Relaxed structures: In0.1875Al0.1875Ga0.625As0.5Sb0.5/In0.5Al0.5As0.75Sb0.25 on InP(001)

Each layer is strained to the substrate's lattice, and an alloy is one quasirandom cell.

Bulk In0.1875Al0.1875Ga0.625As0.5Sb0.5, strained in its (001) plane (3 Al, 8 As, 10 Ga, 3 In and 8 Sb atoms), relaxed in r2SCAN+rVV10:
32
Lattice="8.3226 0 0 0 8.3226 0 0 0 12.0662" pbc="T T T"
Ga 4.244 0.001 0.667
In 8.206 0.103 0.757
Ga 4.169 4.155 0.754
In 0.005 4.075 0.866
Sb 2.195 0.019 2.275
As 6.085 0.035 2.271
As 2.219 4.117 2.283
As 6.11 4.139 2.281
Ga 6.171 6.252 3.589
Al 6.092 2.084 3.677
Ga 2.141 6.126 3.685
Ga 2.25 2.172 3.796
Sb 8.308 2.044 5.135
Sb 8.292 6.269 5.122
As 4.215 2.122 5.271
Sb 4.189 6.211 5.287
Ga 4.166 0.116 6.684
Ga 4.257 4.054 6.797
Al 0.006 8.316 6.766
In 8.205 4.16 6.904
Sb 2.135 0.038 8.327
Sb 6.198 0.024 8.317
Sb 2.204 4.136 8.403
As 6.087 4.113 8.417
Ga 6.084 6.15 9.78
Al 6.191 2.164 9.901
Ga 2.258 6.264 9.89
Ga 2.131 2.074 9.989
As 8.293 2.128 11.201
Sb 8.303 6.214 11.191
As 4.192 2.095 11.389
As 4.207 6.225 11.388

Bulk In0.5Al0.5As0.75Sb0.25, strained in its (001) plane (8 Al, 12 As, 8 In and 4 Sb atoms), relaxed in r2SCAN+rVV10:
32
Lattice="8.3226 0 0 0 8.3226 0 0 0 12.1815" pbc="T T T"
In 0.086 0.049 0.84
Al 4.159 4.18 0.846
In 4.111 8.283 0.751
In 8.311 4.136 0.938
As 2.205 4.263 2.327
As 6.107 4.155 2.414
As 2.119 8.216 2.432
Sb 6.234 0.015 2.519
In 2.125 2.108 3.824
Al 2.115 6.205 3.824
Al 6.196 2.217 3.945
Al 6.208 6.113 3.927
As 0.038 6.115 5.192
As 8.259 2.196 5.294
As 4.12 6.224 5.306
As 4.224 2.098 5.4
Al 0.084 4.185 6.72
Al 4.087 4.17 6.717
In 0.03 8.289 6.725
Al 4.101 8.315 6.696
As 2.095 4.137 8.114
As 2.193 0.03 8.215
Sb 6.237 4.232 8.24
Sb 6.113 8.255 8.368
In 2.199 6.2 9.713
In 2.126 2.132 9.816
Al 6.086 6.193 9.949
In 6.225 2.128 10.038
Sb 8.282 6.226 11.327
As 0.08 2.119 11.465
As 4.183 6.098 11.458
As 4.103 2.202 11.564

A superlattice of the two layers (16 Al, 31 As, 15 Ga, 17 In and 17 Sb atoms), relaxed in r2SCAN:
96
Lattice="8.3226 0 0 0 8.3226 0 0 0 36.3783" pbc="T T T"
In 8.225 0.002 0.658
Ga 4.255 8.294 0.673
In 0.014 4.158 0.828
Ga 4.175 4.184 0.814
Sb 2.183 0.007 2.25
As 6.129 0.002 2.24
As 2.203 4.136 2.295
As 6.142 4.169 2.293
Al 6.12 2.074 3.643
Ga 6.184 6.261 3.614
Ga 2.143 6.137 3.7
Ga 2.229 2.166 3.775
Sb 8.307 2.044 5.143
Sb 8.301 6.277 5.146
As 4.22 2.119 5.234
Sb 4.193 6.22 5.297
Ga 4.168 0.129 6.685
Al 0.01 0 6.777
Ga 4.257 4.048 6.79
In 8.204 4.162 6.915
Sb 2.139 0.043 8.332
Sb 6.198 0.031 8.32
Sb 2.207 4.136 8.413
As 6.083 4.114 8.425
Ga 6.084 6.159 9.788
Al 6.19 2.162 9.909
Ga 2.26 6.271 9.902
Ga 2.13 2.072 9.997
As 8.29 2.117 11.21
Sb 8.3 6.231 11.21
As 4.192 2.091 11.398
As 4.21 6.238 11.403
Ga 4.239 0.011 12.769
Ga 4.172 4.155 12.817
In 8.195 0.113 12.866
In 8.318 4.072 12.929
As 2.219 4.115 14.328
Sb 2.192 0.029 14.386
As 6.074 0.055 14.397
As 6.104 4.128 14.351
Ga 2.139 6.104 15.749
Ga 6.165 6.237 15.664
Al 6.064 2.115 15.818
Ga 2.255 2.206 15.885
Sb 8.318 2.128 17.222
Sb 8.291 6.189 17.174
As 4.181 2.221 17.424
Sb 4.184 6.129 17.352
In 4.111 0.069 18.916
In 0.072 8.301 18.933
Al 4.19 4.096 19.028
In 8.253 4.175 19.073
As 2.18 4.241 20.444
As 6.104 4.141 20.61
As 2.094 8.225 20.558
Sb 6.248 0.008 20.663
Al 2.121 6.197 21.944
In 2.084 2.105 21.977
Al 6.214 2.195 22.118
Al 6.192 6.117 22.089
As 0.042 6.113 23.328
As 4.209 2.088 23.535
As 8.252 2.19 23.483
As 4.106 6.221 23.46
Al 0.083 4.194 24.876
Al 4.082 4.16 24.867
In 0.027 8.271 24.89
Al 4.092 8.313 24.85
As 2.092 4.135 26.27
As 2.191 0.026 26.374
Sb 6.235 4.234 26.396
Sb 6.105 8.253 26.53
In 2.192 6.198 27.871
In 2.12 2.129 27.975
Al 6.086 6.19 28.113
In 6.232 2.13 28.204
Sb 8.282 6.233 29.5
As 0.087 2.109 29.641
As 4.175 6.092 29.609
As 4.098 2.206 29.722
In 4.108 8.277 31.076
In 0.094 0.047 31.22
Al 4.149 4.184 31.189
In 0.012 4.135 31.289
As 6.108 4.158 32.727
As 2.218 4.266 32.71
As 2.149 8.206 32.8
Sb 6.207 0.012 32.861
In 2.173 2.097 34.201
Al 2.14 6.208 34.222
Al 6.173 2.234 34.261
Al 6.212 6.097 34.251
As 0.015 6.174 35.52
As 8.241 2.148 35.552
As 4.179 6.19 35.692
As 4.265 2.127 35.799
